Relaxed structures from a DFT study of atomic F adsorbed on Ru(0001)

They can include metastable forms and reference structures, such as a clean host or a free molecule. Learned potentials proposed many of the starting structures, and made any amorphous part.

A slab (FRu64), relaxed in rev-vdW-DF2 with the first 32 atoms held:
65
Lattice="10.8425 0 0 -5.4212 9.3898 0 0 0 22.5" pbc="T T F"
Ru 0 1.565 6
Ru 2.711 1.565 6
Ru 5.421 1.565 6
Ru 8.132 1.565 6
Ru -1.355 3.912 6
Ru 1.355 3.912 6
Ru 4.066 3.912 6
Ru 6.777 3.912 6
Ru -2.711 6.26 6
Ru 0 6.26 6
Ru 2.711 6.26 6
Ru 5.421 6.26 6
Ru -4.066 8.607 6
Ru -1.355 8.607 6
Ru 1.355 8.607 6
Ru 4.066 8.607 6
Ru 1.355 0.783 8.138
Ru 4.066 0.783 8.138
Ru 6.777 0.783 8.138
Ru 9.487 0.783 8.138
Ru 0 3.13 8.138
Ru 2.711 3.13 8.138
Ru 5.421 3.13 8.138
Ru 8.132 3.13 8.138
Ru -1.355 5.477 8.138
Ru 1.355 5.477 8.138
Ru 4.066 5.477 8.138
Ru 6.777 5.477 8.138
Ru -2.711 7.825 8.138
Ru 0 7.825 8.138
Ru 2.711 7.825 8.138
Ru 5.421 7.825 8.138
Ru 0.005 1.562 10.268
Ru 2.718 1.561 10.268
Ru 5.431 1.562 10.268
Ru 8.137 1.559 10.286
Ru -1.344 3.906 10.26
Ru 1.36 3.909 10.268
Ru 4.076 3.908 10.269
Ru 6.778 3.906 10.261
Ru -2.705 6.262 10.261
Ru 0.008 6.258 10.286
Ru 2.718 6.252 10.272
Ru 5.426 6.257 10.283
Ru -4.057 8.601 10.269
Ru -1.348 8.601 10.268
Ru 1.36 8.605 10.271
Ru 4.076 8.605 10.272
Ru 1.359 0.782 12.332
Ru 4.065 0.783 12.332
Ru 6.775 0.77 12.333
Ru 9.496 0.771 12.331
Ru 0.03 3.112 12.327
Ru 2.713 3.127 12.332
Ru 5.395 3.109 12.329
Ru 8.136 3.14 12.333
Ru -1.362 5.469 12.333
Ru 1.37 5.476 12.331
Ru 4.059 5.475 12.332
Ru 6.791 5.469 12.337
Ru 0.01 7.832 12.333
Ru 2.715 7.822 12.334
Ru 5.42 7.832 12.332
Ru -2.706 7.858 12.329
F 8.115 4.703 13.983

A slab (FRu64), relaxed in rev-vdW-DF2 with the first 32 atoms held:
65
Lattice="10.8425 0 0 -5.4212 9.3898 0 0 0 22.5" pbc="T T F"
Ru 0 1.565 6
Ru 2.711 1.565 6
Ru 5.421 1.565 6
Ru 8.132 1.565 6
Ru -1.355 3.912 6
Ru 1.355 3.912 6
Ru 4.066 3.912 6
Ru 6.777 3.912 6
Ru -2.711 6.26 6
Ru 0 6.26 6
Ru 2.711 6.26 6
Ru 5.421 6.26 6
Ru -4.066 8.607 6
Ru -1.355 8.607 6
Ru 1.355 8.607 6
Ru 4.066 8.607 6
Ru 1.355 0.783 8.138
Ru 4.066 0.783 8.138
Ru 6.777 0.783 8.138
Ru 9.487 0.783 8.138
Ru 0 3.13 8.138
Ru 2.711 3.13 8.138
Ru 5.421 3.13 8.138
Ru 8.132 3.13 8.138
Ru -1.355 5.477 8.138
Ru 1.355 5.477 8.138
Ru 4.066 5.477 8.138
Ru 6.777 5.477 8.138
Ru -2.711 7.825 8.138
Ru 0 7.825 8.138
Ru 2.711 7.825 8.138
Ru 5.421 7.825 8.138
Ru 0.012 1.558 10.259
Ru 2.715 1.562 10.269
Ru 5.431 1.561 10.269
Ru 8.133 1.559 10.261
Ru -1.349 3.914 10.26
Ru 1.363 3.91 10.287
Ru 4.073 3.905 10.272
Ru 6.781 3.91 10.283
Ru -2.702 6.254 10.269
Ru 0.007 6.253 10.269
Ru 2.715 6.257 10.271
Ru 5.431 6.257 10.272
Ru -4.061 8.605 10.268
Ru -1.348 8.603 10.268
Ru 1.365 8.604 10.269
Ru 4.071 8.602 10.286
Ru 1.385 0.766 12.327
Ru 4.067 0.779 12.333
Ru 6.75 0.761 12.329
Ru 9.491 0.792 12.333
Ru -0.007 3.121 12.333
Ru 2.726 3.128 12.332
Ru 5.414 3.128 12.332
Ru 8.146 3.121 12.337
Ru -1.35 5.51 12.329
Ru 1.365 5.485 12.333
Ru 4.07 5.475 12.333
Ru 6.775 5.485 12.332
Ru -2.707 7.825 12.333
Ru -0.001 7.825 12.332
Ru 2.709 7.812 12.333
Ru 5.43 7.812 12.332
F 9.468 2.357 13.983

A slab (FRu64), relaxed in rev-vdW-DF2 with the first 32 atoms held:
65
Lattice="10.8425 0 0 -5.4212 9.3898 0 0 0 22.5" pbc="T T F"
Ru 0 1.565 6
Ru 2.711 1.565 6
Ru 5.421 1.565 6
Ru 8.132 1.565 6
Ru -1.355 3.912 6
Ru 1.355 3.912 6
Ru 4.066 3.912 6
Ru 6.777 3.912 6
Ru -2.711 6.26 6
Ru 0 6.26 6
Ru 2.711 6.26 6
Ru 5.421 6.26 6
Ru -4.066 8.607 6
Ru -1.355 8.607 6
Ru 1.355 8.607 6
Ru 4.066 8.607 6
Ru 1.355 0.783 8.138
Ru 4.066 0.783 8.138
Ru 6.777 0.783 8.138
Ru 9.487 0.783 8.138
Ru 0 3.13 8.138
Ru 2.711 3.13 8.138
Ru 5.421 3.13 8.138
Ru 8.132 3.13 8.138
Ru -1.355 5.477 8.138
Ru 1.355 5.477 8.138
Ru 4.066 5.477 8.138
Ru 6.777 5.477 8.138
Ru -2.711 7.825 8.138
Ru 0 7.825 8.138
Ru 2.711 7.825 8.138
Ru 5.421 7.825 8.138
Ru 5.427 6.257 10.239
Ru 0.007 1.564 10.267
Ru 2.717 1.561 10.272
Ru 5.429 1.562 10.267
Ru 8.139 1.561 10.27
Ru -1.346 3.907 10.268
Ru 1.36 3.906 10.267
Ru 4.066 3.911 10.277
Ru 6.788 3.912 10.276
Ru -2.704 6.25 10.276
Ru 2.716 6.249 10.277
Ru 0.007 6.256 10.27
Ru -4.065 8.608 10.277
Ru -1.349 8.602 10.267
Ru 1.362 8.604 10.268
Ru 4.078 8.608 10.277
Ru 1.36 0.791 12.33
Ru 4.069 0.781 12.329
Ru 6.781 0.782 12.331
Ru 9.488 0.791 12.329
Ru 0 3.13 12.337
Ru 2.706 3.122 12.33
Ru 5.423 3.093 12.321
Ru 8.142 3.121 12.329
Ru -1.343 5.473 12.329
Ru 1.349 5.473 12.329
Ru 4.076 5.481 12.343
Ru 6.771 5.481 12.343
Ru -2.678 7.842 12.321
Ru 0.003 7.821 12.331
Ru 2.686 7.839 12.321
Ru 5.424 7.814 12.343
F 5.44 6.249 13.987

A slab (FRu64), relaxed in rev-vdW-DF2 with the first 32 atoms held:
65
Lattice="10.8425 0 0 -5.4212 9.3898 0 0 0 22.5" pbc="T T F"
Ru 0 1.565 6
Ru 2.711 1.565 6
Ru 5.421 1.565 6
Ru 8.132 1.565 6
Ru -1.355 3.912 6
Ru 1.355 3.912 6
Ru 4.066 3.912 6
Ru 6.777 3.912 6
Ru -2.711 6.26 6
Ru 0 6.26 6
Ru 2.711 6.26 6
Ru 5.421 6.26 6
Ru -4.066 8.607 6
Ru -1.355 8.607 6
Ru 1.355 8.607 6
Ru 4.066 8.607 6
Ru 1.355 0.783 8.138
Ru 4.066 0.783 8.138
Ru 6.777 0.783 8.138
Ru 9.487 0.783 8.138
Ru 0 3.13 8.138
Ru 2.711 3.13 8.138
Ru 5.421 3.13 8.138
Ru 8.132 3.13 8.138
Ru -1.355 5.477 8.138
Ru 1.355 5.477 8.138
Ru 4.066 5.477 8.138
Ru 6.777 5.477 8.138
Ru -2.711 7.825 8.138
Ru 0 7.825 8.138
Ru 2.711 7.825 8.138
Ru 5.421 7.825 8.138
Ru 0.007 1.561 10.263
Ru 2.719 1.562 10.273
Ru 5.429 1.563 10.265
Ru 8.137 1.56 10.272
Ru -1.349 3.911 10.272
Ru 1.363 3.91 10.272
Ru 4.074 3.909 10.27
Ru 6.781 3.91 10.269
Ru -2.705 6.254 10.265
Ru 0.005 6.262 10.271
Ru 2.719 6.255 10.265
Ru 5.428 6.255 10.27
Ru -4.059 8.601 10.273
Ru -1.344 8.601 10.271
Ru 1.356 8.602 10.271
Ru 4.072 8.602 10.272
Ru 1.358 0.781 12.328
Ru 4.051 0.802 12.325
Ru 6.8 0.804 12.326
Ru 9.492 0.782 12.328
Ru 0.003 3.127 12.328
Ru 2.717 3.131 12.334
Ru 5.424 3.131 12.335
Ru 8.133 3.129 12.333
Ru -1.363 5.446 12.326
Ru 1.366 5.448 12.324
Ru 4.071 5.475 12.335
Ru 6.777 5.475 12.335
Ru -2.735 7.828 12.325
Ru 2.741 7.831 12.324
Ru 5.424 7.819 12.334
Ru 0.005 7.822 12.357
F 0.031 7.808 14.302
